Relaxed structures: Pm-3n Nb3Te(100) on I41/amd TiO2(112)

1 cell of Nb3Te(100) on 1 of TiO2(112), with [001] along [1-10]; the film is strained by +3.9% and +1.9% in the plane and −1.3% along its normal. The learned potential PET-MAD placed the film on the substrate, for up to three pairs of terminations. DFT then relaxed up to 6 Å on each side of the interface, with the rest of the substrate held and the rest of the film rigid, and the same atoms of each slab alone.

The interface (15 Nb, 32 O, 5 Te and 16 Ti atoms), relaxed in r2SCAN+rVV10:
68
Lattice="5.3533 0 0 0 5.4594 0 0 0 44.8" pbc="T T F"
O 5.276 2.22 7.259
O 4.09 4.95 7.261
Ti 4.228 1.005 8.246
Ti 5.136 3.733 8.245
O 0.067 0.151 9.239
O 3.947 2.88 9.241
O 2.679 0.786 9.501
O 1.334 3.515 9.503
Ti 2.595 2.453 10.528
Ti 1.419 5.182 10.525
O 1.326 1.464 11.494
O 2.688 4.193 11.495
O 3.99 2.121 11.878
O 0.023 4.851 11.877
Ti 0 1.102 12.84
Ti 4.015 3.832 12.84
O 4.015 0.102 13.812
O 0 2.831 13.812
O 1.338 0.79 14.2
O 2.677 3.52 14.2
Ti 1.338 2.519 15.173
Ti 2.677 5.249 15.173
O 2.677 1.519 16.145
O 1.338 4.249 16.145
O 0 2.208 16.533
O 4.015 4.937 16.533
Ti 4.015 1.207 17.505
Ti 0 3.937 17.505
O 0 0.207 18.478
O 4.015 2.937 18.478
O 2.677 0.895 18.866
O 1.338 3.625 18.866
Ti 2.677 2.625 19.838
Ti 1.338 5.354 19.838
O 2.709 4.339 20.787
O 1.365 1.605 20.891
O 3.989 2.23 21.212
O 0.01 5.033 21.202
Ti 5.316 1.329 22.131
Ti 4.092 3.999 22.16
O 5.337 2.993 23.132
O 4.131 0.161 23.303
O 2.646 3.684 23.405
O 1.087 0.967 23.753
Ti 2.504 5.356 24.395
Ti 1.545 2.69 24.508
O 3.178 1.601 25.127
O 0.941 4.381 25.223
Nb 5.015 0.525 25.517
Nb 2.155 4.316 27.039
Nb 2.266 1.542 27.053
Te 4.868 2.918 27.187
Nb 4.908 0.197 28.248
Te 2.218 0.176 29.652
Nb 0.89 2.907 29.683
Nb 3.539 2.905 29.701
Nb 4.893 0.175 30.924
Nb 2.213 1.544 32.228
Te 4.891 2.905 32.227
Nb 2.215 4.262 32.228
Nb 4.894 0.175 33.559
Te 2.217 0.171 34.712
Nb 0.881 2.901 34.845
Nb 3.549 2.904 34.845
Nb 4.895 0.164 36.23
Nb 2.214 1.496 37.157
Nb 2.218 4.316 37.161
Te 4.892 2.887 37.544

The strained slab of Pm-3n Nb3Te(100) alone (15 Nb and 5 Te atoms), relaxed in r2SCAN+rVV10:
20
Lattice="5.3533 0 0 0 5.4594 0 0 0 25.6" pbc="T T F"
Nb 4.478 0.149 6.995
Te 4.924 2.879 7.973
Nb 2.208 1.474 8.233
Nb 2.208 4.284 8.233
Nb 4.828 0.149 9.397
Te 2.186 0.149 10.74
Nb 0.817 2.878 10.677
Nb 3.504 2.878 10.661
Nb 4.838 0.149 12
Nb 2.171 1.519 13.279
Te 4.849 2.879 13.277
Nb 2.174 4.236 13.278
Nb 4.852 0.15 14.609
Te 2.175 0.145 15.762
Nb 0.839 2.875 15.895
Nb 3.508 2.878 15.895
Nb 4.854 0.138 17.28
Nb 2.172 1.47 18.207
Nb 2.177 4.29 18.211
Te 4.85 2.861 18.594

The interface (15 Nb, 32 O, 5 Te and 16 Ti atoms), relaxed in r2SCAN+rVV10:
68
Lattice="5.3533 0 0 0 5.4594 0 0 0 44.8" pbc="T T F"
O 5.276 2.22 6.913
O 4.09 4.95 6.915
Ti 4.228 1.005 7.9
Ti 5.136 3.733 7.9
O 0.067 0.151 8.894
O 3.947 2.88 8.895
O 2.679 0.786 9.155
O 1.334 3.515 9.157
Ti 2.595 2.453 10.182
Ti 1.419 5.182 10.179
O 1.326 1.464 11.148
O 2.688 4.193 11.149
O 3.99 2.121 11.533
O 0.023 4.851 11.531
Ti 0 1.102 12.494
Ti 4.015 3.832 12.494
O 4.015 0.102 13.467
O 0 2.831 13.467
O 1.338 0.79 13.854
O 2.677 3.52 13.854
Ti 1.338 2.519 14.827
Ti 2.677 5.249 14.827
O 2.677 1.519 15.8
O 1.338 4.249 15.8
O 0 2.208 16.187
O 4.015 4.937 16.187
Ti 4.015 1.207 17.16
Ti 0 3.937 17.16
O 0 0.207 18.133
O 4.015 2.937 18.133
O 2.677 0.895 18.52
O 1.338 3.625 18.52
Ti 2.677 2.625 19.493
Ti 1.338 5.354 19.493
O 1.335 1.627 20.497
O 2.685 4.354 20.479
O 3.983 2.282 20.925
O 5.333 5.029 20.893
Ti 0.021 1.306 21.807
Ti 4.001 4.029 21.823
O 5.215 2.96 22.935
O 4.25 0.244 23.014
O 2.554 3.956 23.147
O 1.459 0.951 23.199
Ti 1.462 2.713 23.877
Ti 2.884 0.192 24.204
O 2.971 1.942 25.023
O 3.14 4.526 25.789
Te 0.433 0.411 26.531
Nb 4.43 2.923 26.535
Nb 1.747 2.981 26.605
Nb 3.132 0.239 27.641
Nb 0.441 1.691 29.082
Te 3.133 3.001 29.107
Nb 0.442 4.402 29.064
Nb 3.115 0.292 30.295
Te 0.439 0.279 31.642
Nb 1.767 3.013 31.64
Nb 4.464 3.009 31.64
Nb 3.115 0.281 32.94
Te 3.114 3.009 34.177
Nb 0.435 1.639 34.275
Nb 0.437 4.383 34.278
Nb 3.119 0.28 35.539
Nb 1.812 3.019 36.709
Nb 4.416 3.017 36.709
Te 0.437 0.287 36.996
Nb 3.112 0.274 37.94

The strained slab of Pm-3n Nb3Te(100) alone (15 Nb and 5 Te atoms), relaxed in r2SCAN+rVV10:
20
Lattice="5.3533 0 0 0 5.4594 0 0 0 25.6" pbc="T T F"
Te 0.47 0.334 7.016
Nb 1.857 3.063 7.384
Nb 4.433 3.067 7.387
Nb 3.146 0.336 8.305
Nb 0.468 1.697 9.714
Nb 0.468 4.435 9.714
Te 3.144 3.066 9.812
Nb 3.145 0.336 10.946
Te 0.468 0.336 12.31
Nb 1.797 3.07 12.308
Nb 4.494 3.066 12.309
Nb 3.145 0.338 13.608
Te 3.144 3.066 14.845
Nb 0.465 1.696 14.943
Nb 0.467 4.44 14.946
Nb 3.149 0.337 16.207
Nb 1.842 3.076 17.378
Nb 4.446 3.074 17.377
Te 0.467 0.344 17.665
Nb 3.142 0.331 18.608
